Relaxed point defects in TaHfPd6 (P4/mmm)

Each is one defect in a periodic cell, named by the atoms that it adds and removes. Nearby atoms may have rearranged, and its site needn't be the most stable one. Unless it was free, the lattice is the bulk crystal's, which may come from another functional.

One interstitial C atom (CHf8Pd48Ta8), relaxed in r2SCAN with the lattice free:
65
Lattice="-7.8815 -7.8902 0 7.8815 0 -8.0611 15.763 -15.7804 -16.1221" pbc="T T T"
Pd 15.766 -21.706 -22.236
Pd 17.736 -19.73 -22.239
Pd 19.706 -17.754 -22.236
Pd 21.677 -15.785 -22.234
Pd 15.753 -19.73 -20.17
Hf 17.736 -17.748 -20.168
Hf 17.736 -13.822 -20.152
Pd 11.837 -19.73 -20.15
Pd 9.854 -19.73 -18.082
Pd 11.824 -17.754 -18.084
Pd 13.795 -15.785 -18.086
Pd 15.766 -13.816 -18.084
Ta 7.89 -19.73 -16.13
Ta 11.818 -19.73 -16.13
Pd 9.854 -17.749 -16.13
Pd 13.783 -17.748 -16.13
Ta 11.821 -15.787 -16.13
Pd 9.854 -13.943 -16.13
Pd 13.807 -13.821 -16.13
Ta 11.934 -11.84 -16.13
Pd 7.884 -17.754 -14.175
Pd 13.808 -11.84 -14.157
Pd 13.795 -7.895 -14.173
Pd 9.854 -15.798 -14.142
Pd 7.864 -13.817 -14.147
Pd 11.844 -13.817 -14.147
Pd 11.844 -9.863 -14.147
Pd 9.854 -11.84 -14.018
Hf 5.914 -17.752 -12.099
Pd 3.953 -15.785 -12.099
Pd 7.874 -15.785 -12.099
Hf 5.914 -13.817 -12.099
Pd 7.871 -11.84 -12.089
Hf 9.854 -9.857 -12.091
Pd 9.854 -3.949 -10.18
Pd 1.973 -15.798 -10.056
Pd 3.963 -13.817 -10.051
Pd 3.963 -9.863 -10.051
Pd 7.864 -5.927 -10.051
Pd 5.927 -11.84 -10.041
Pd 7.884 -9.864 -10.023
Pd 5.914 -7.895 -10.025
C 1.973 -11.84 -8.069
Pd 5.925 -9.858 -8.069
Pd 1.973 -9.736 -8.069
Ta 3.939 -7.892 -8.069
Ta 7.888 -7.897 -8.069
Pd 5.902 -5.931 -8.068
Ta 7.774 -3.949 -8.068
Pd -0.017 -9.863 -6.086
Pd 1.973 -7.882 -6.081
Pd 3.943 -5.926 -6.114
Pd 5.9 -3.949 -6.096
Hf -1.968 -9.862 -4.038
Pd -3.928 -7.895 -4.038
Pd -0.008 -7.895 -4.038
Hf -1.968 -5.927 -4.038
Hf 1.973 -5.932 -4.046
Pd 3.956 -3.949 -4.048
Pd -5.909 -7.882 -1.995
Pd -3.939 -5.926 -1.962
Pd -1.981 -3.949 -1.98
Pd -0.017 -1.972 -1.99
Pd -5.909 -5.93 -0.007
Ta 0.006 -0.002 -0.007
